Relaxed structures: WTeSe on Mo0.25W0.75S2

In the stack, the two sheets are strained by up to about 3% to share a cell.

The stack (Mo4S32Se13Te13W25), relaxed in r2SCAN+rVV10:
87
Lattice="12.5158 0 0 -6.2579 10.839 0 0 0 24.0873" pbc="T T F"
S 0 1.807 6.982
S 3.13 1.806 6.987
S 6.258 1.807 6.985
S 9.386 1.807 6.985
S -1.564 4.517 6.984
S 1.565 4.516 6.985
S 4.694 4.516 6.986
S 7.822 4.516 6.985
S -3.129 7.226 6.985
S 0 7.226 6.988
S 3.129 7.226 6.985
S 6.258 7.225 6.987
S -4.693 9.935 6.984
S -1.565 9.935 6.985
S 1.564 9.936 6.984
S 4.692 9.935 6.982
Mo -0.001 -0.001 8.558
Mo 6.257 0.001 8.563
W -1.558 2.713 8.558
W 1.561 2.712 8.56
W 4.699 2.712 8.563
W 7.817 2.714 8.562
Mo -3.128 5.42 8.563
W 0.002 5.414 8.562
Mo 3.129 5.419 8.564
W 6.258 5.413 8.563
W -4.689 8.131 8.561
W -1.57 8.132 8.563
W 1.569 8.133 8.562
W 4.687 8.132 8.561
W -3.129 10.831 8.561
W 3.128 10.835 8.559
S 0.001 1.805 10.131
S 3.129 1.802 10.137
S 6.259 1.81 10.143
S 9.39 1.81 10.132
S -1.557 4.515 10.139
S 1.565 4.512 10.141
S 4.695 4.514 10.145
S 7.823 4.517 10.142
S -3.129 7.227 10.143
S 0.001 7.226 10.142
S 3.127 7.23 10.142
S 6.254 7.227 10.139
S -4.696 9.932 10.137
S -1.568 9.933 10.143
S 1.565 9.939 10.14
S 4.688 9.938 10.133
Se 5.605 0.448 13.63
Se 8.972 1.279 13.636
Se -0.173 2.118 13.639
Se 3.199 2.953 13.632
Se 6.566 3.783 13.63
Se -2.583 4.618 13.633
Se 0.789 5.453 13.631
Se 4.163 6.282 13.631
Se 7.533 7.118 13.631
Se -1.615 7.952 13.629
Se 1.755 8.782 13.632
Se 5.126 9.616 13.637
Se -4.018 10.456 13.635
W 0.311 0.17 15.232
W 3.681 1.005 15.231
W 7.048 1.837 15.231
W 10.417 2.672 15.231
W 1.273 3.507 15.231
W 4.643 4.339 15.232
W 8.011 5.172 15.231
W -1.135 6.007 15.23
W 2.236 6.84 15.23
W 5.606 7.672 15.231
W -3.54 8.507 15.23
W -0.172 9.342 15.229
W 3.198 10.174 15.231
Te 5.605 0.448 17.068
Te 8.975 1.282 17.068
Te -0.171 2.116 17.069
Te 3.198 2.949 17.068
Te 6.568 3.783 17.068
Te -2.578 4.617 17.068
Te 0.791 5.451 17.068
Te 4.161 6.284 17.068
Te 7.531 7.118 17.068
Te -1.616 7.952 17.067
Te 1.754 8.786 17.068
Te 5.124 9.619 17.069
Te -4.022 10.453 17.068
